Relaxed structures: Pm-3m SrTiO3(100) on R-3m NaTmS2(10-14)

2 cells of SrTiO3(100) on 1 of NaTmS2(10-14), with [010] along [1-210]; the film is strained by +1.8% and −0.1% in the plane and −0.3% along its normal. The learned potential PET-MAD placed the film on the substrate, for up to three pairs of terminations. DFT then relaxed up to 6 Å on each side of the interface, with the rest of the substrate held and the rest of the film rigid, and the same atoms of each slab alone.

The interface (7 Na, 30 O, 14 S, 10 Sr, 10 Ti and 7 Tm atoms), relaxed in r2SCAN+rVV10:
78
Lattice="3.896 0 0 0 7.9459 0 0 0 50.4" pbc="T T F"
S 1.951 6.443 6.819
Na 0.003 4.378 6.949
S 1.949 2.208 7.03
Tm 0.001 0.276 7.117
S 0 0.431 9.765
Tm 1.948 2.361 9.764
Na 1.947 6.289 9.758
S 3.895 4.237 9.856
S 1.948 2.413 12.533
Na 0 0.305 12.616
Tm 0 4.278 12.616
S 1.948 6.143 12.699
S 0 4.323 15.314
Na 1.948 2.215 15.397
Tm 1.948 6.188 15.397
S 0 0.107 15.48
S 1.948 6.233 18.095
Tm 0 0.152 18.178
Na 0 4.125 18.178
S 1.948 2.018 18.262
S 0 0.189 20.854
Tm 1.948 2.095 20.94
Na 1.948 5.969 20.896
S 0 3.881 21.236
S 1.95 1.97 23.623
S 1.947 5.745 23.637
Na 3.895 7.83 23.679
Tm 3.891 3.908 24.315
O 1.951 3.839 25.927
O 0.003 2.039 26.03
O 0 5.678 26.02
Ti 1.938 5.997 26.01
Ti 1.925 1.937 26.051
O 1.944 7.832 26.148
O 1.951 1.904 27.966
Sr 3.886 3.945 27.983
O 1.948 5.792 27.973
Sr 3.886 7.909 27.981
O 3.895 1.867 29.908
Ti 1.94 1.963 29.921
O 1.945 3.851 29.932
Ti 1.941 5.93 29.901
O 3.894 5.855 29.913
O 1.945 7.83 29.889
O 1.945 1.897 31.849
Sr 3.893 3.883 31.849
O 1.945 5.87 31.849
Sr 3.893 7.856 31.849
Ti 1.945 1.897 33.795
O 3.893 1.897 33.795
O 1.945 3.883 33.795
Ti 1.945 5.87 33.795
O 3.893 5.87 33.795
O 1.945 7.856 33.795
O 1.945 1.897 35.741
Sr 3.893 3.883 35.741
O 1.945 5.87 35.741
Sr 3.893 7.856 35.741
Ti 1.945 1.897 37.687
O 3.893 1.897 37.687
O 1.945 3.883 37.687
Ti 1.945 5.87 37.687
O 3.893 5.87 37.687
O 1.945 7.856 37.687
O 1.944 1.894 39.612
Sr 0.001 3.885 39.566
O 1.944 5.867 39.612
Sr 0.001 7.858 39.566
Ti 1.954 1.905 41.617
O 3.893 1.895 41.567
O 1.947 3.88 41.573
Ti 1.954 5.878 41.617
O 3.893 5.868 41.567
O 1.947 7.853 41.573
Sr 0.007 3.891 43.283
Sr 0.007 7.864 43.283
O 1.94 1.891 43.505
O 1.94 5.865 43.505

The strained slab of Pm-3m SrTiO3(100) alone (30 O, 10 Sr and 10 Ti atoms), relaxed in r2SCAN+rVV10:
50
Lattice="3.896 0 0 0 7.9459 0 0 0 30.72" pbc="T T F"
O 0.018 1.873 6.625
O 0.018 5.846 6.625
Ti 1.92 2.025 6.731
O 1.958 3.838 6.686
Ti 1.92 5.998 6.731
O 1.958 7.811 6.686
Sr 3.888 0 8.456
Sr 3.888 3.973 8.456
O 1.949 1.892 8.564
O 1.949 5.865 8.564
O 3.887 1.892 10.513
Ti 1.958 2.005 10.524
O 1.94 3.876 10.513
O 3.887 5.865 10.513
Ti 1.958 5.978 10.524
O 1.94 7.849 10.513
O 1.946 1.931 12.445
Sr 3.894 3.918 12.445
O 1.946 5.904 12.445
Sr 3.894 7.891 12.445
Ti 1.946 1.931 14.391
O 3.894 1.931 14.391
O 1.946 3.918 14.391
Ti 1.946 5.904 14.391
O 3.894 5.904 14.391
O 1.946 7.891 14.391
O 1.946 1.931 16.337
Sr 3.894 3.918 16.337
O 1.946 5.904 16.337
Sr 3.894 7.891 16.337
Ti 1.946 1.931 18.283
O 3.894 1.931 18.283
O 1.946 3.918 18.283
Ti 1.946 5.904 18.283
O 3.894 5.904 18.283
O 1.946 7.891 18.283
O 1.944 1.929 20.208
Sr 0.002 3.92 20.162
O 1.944 5.902 20.208
Sr 0.002 7.893 20.162
Ti 1.954 1.939 22.213
O 3.894 1.929 22.163
O 1.948 3.915 22.169
Ti 1.954 5.912 22.213
O 3.894 5.902 22.163
O 1.948 7.888 22.169
Sr 0.007 3.925 23.879
Sr 0.007 7.898 23.879
O 1.941 1.926 24.102
O 1.941 5.899 24.102

The interface (7 Na, 30 O, 14 S, 10 Sr, 10 Ti and 7 Tm atoms), relaxed in r2SCAN+rVV10:
78
Lattice="3.896 0 0 0 7.9459 0 0 0 50.4" pbc="T T F"
S 1.951 6.443 6.678
Na 0.003 4.378 6.809
S 1.949 2.208 6.89
Tm 0.001 0.276 6.977
S 0 0.431 9.625
Tm 1.948 2.361 9.624
Na 1.947 6.289 9.618
S 3.895 4.237 9.716
S 1.948 2.413 12.392
Na 0 0.305 12.476
Tm 0 4.278 12.476
S 1.948 6.143 12.559
S 0 4.323 15.174
S 0 0.107 15.34
Na 1.948 2.215 15.257
Tm 1.948 6.188 15.257
Tm 0 0.152 18.038
Na 0 4.125 18.038
S 1.948 6.233 17.955
S 1.948 2.018 18.122
S 0 0.22 20.744
Tm 1.948 2.094 20.817
Na 1.948 6.029 20.812
S 0 3.921 20.972
S 1.948 2.131 23.551
S 1.948 5.859 23.599
Na 0 7.94 23.648
Tm 0 4.044 23.777
O 3.896 3.994 26.02
O 3.895 0.057 26.233
Sr 1.948 1.987 26.392
Sr 1.948 6.041 26.408
Ti 0.001 0.039 28.081
O 3.896 2.054 28.138
Ti 0.002 4.007 28.096
O 1.947 4.017 28.065
O 3.896 5.985 28.127
O 1.947 0.049 28.189
O 3.895 4.021 30.038
O 3.895 0.045 30.093
Sr 1.948 2.004 30.107
Sr 1.948 6.026 30.106
Ti 0 0.045 32.002
O 1.948 0.045 32.002
O 0 2.031 32.002
Ti 0 4.018 32.002
O 1.948 4.018 32.002
O 0 6.004 32.002
O 0 0.045 33.947
Sr 1.948 2.031 33.947
O 0 4.018 33.947
Sr 1.948 6.004 33.947
Ti 0 0.045 35.893
O 1.948 0.045 35.893
O 0 2.031 35.893
Ti 0 4.018 35.893
O 1.948 4.018 35.893
O 0 6.004 35.893
O 0 0.045 37.839
Sr 1.948 2.031 37.839
O 0 4.018 37.839
Sr 1.948 6.004 37.839
O 1.961 0.09 39.77
O 0.011 2.078 39.77
Ti 3.866 3.939 39.754
O 1.961 4.063 39.77
O 0.011 6.051 39.77
Ti 3.866 7.912 39.754
O 0.013 0.081 41.713
O 0.013 4.054 41.713
Sr 1.934 1.976 41.819
Sr 1.934 5.949 41.819
Ti 3.861 3.927 43.546
Ti 3.861 7.9 43.546
O 0.021 2.107 43.605
O 0.021 6.08 43.605
O 1.982 0.1 43.663
O 1.982 4.073 43.663

The strained slab of Pm-3m SrTiO3(100) alone (30 O, 10 Sr and 10 Ti atoms), relaxed in r2SCAN+rVV10:
50
Lattice="3.896 0 0 0 7.9459 0 0 0 30.72" pbc="T T F"
O 3.894 0.044 6.615
O 3.895 4.014 6.615
Sr 1.95 2.066 6.838
Sr 1.95 6.037 6.838
Ti 0.004 0.086 8.51
Ti 0.003 4.058 8.511
O 1.946 0.049 8.557
O 3.895 2.032 8.555
O 1.947 4.022 8.557
O 3.895 6.005 8.553
O 3.895 0.049 10.506
O 0 4.023 10.506
Sr 1.95 2.056 10.555
Sr 1.95 6.03 10.555
Ti 0.002 0.06 12.438
O 1.95 0.06 12.438
O 0.002 2.046 12.438
Ti 0.002 4.033 12.438
O 1.95 4.033 12.438
O 0.002 6.019 12.438
O 0.002 0.06 14.384
Sr 1.95 2.046 14.384
O 0.002 4.033 14.384
Sr 1.95 6.019 14.384
Ti 0.002 0.06 16.33
O 1.95 0.06 16.33
O 0.002 2.046 16.33
Ti 0.002 4.033 16.33
O 1.95 4.033 16.33
O 0.002 6.019 16.33
O 0.002 0.06 18.275
Sr 1.95 2.046 18.275
O 0.002 4.033 18.275
Sr 1.95 6.019 18.275
O 1.963 0.106 20.207
O 0.013 2.093 20.206
Ti 3.868 3.954 20.19
O 1.963 4.078 20.207
O 0.013 6.066 20.206
Ti 3.868 7.927 20.19
O 0.015 0.096 22.149
O 0.015 4.069 22.149
Sr 1.936 1.991 22.256
Sr 1.936 5.964 22.256
O 0.023 2.123 24.042
Ti 3.863 3.942 23.983
O 0.023 6.095 24.042
Ti 3.863 7.915 23.983
O 1.984 0.116 24.099
O 1.984 4.088 24.099
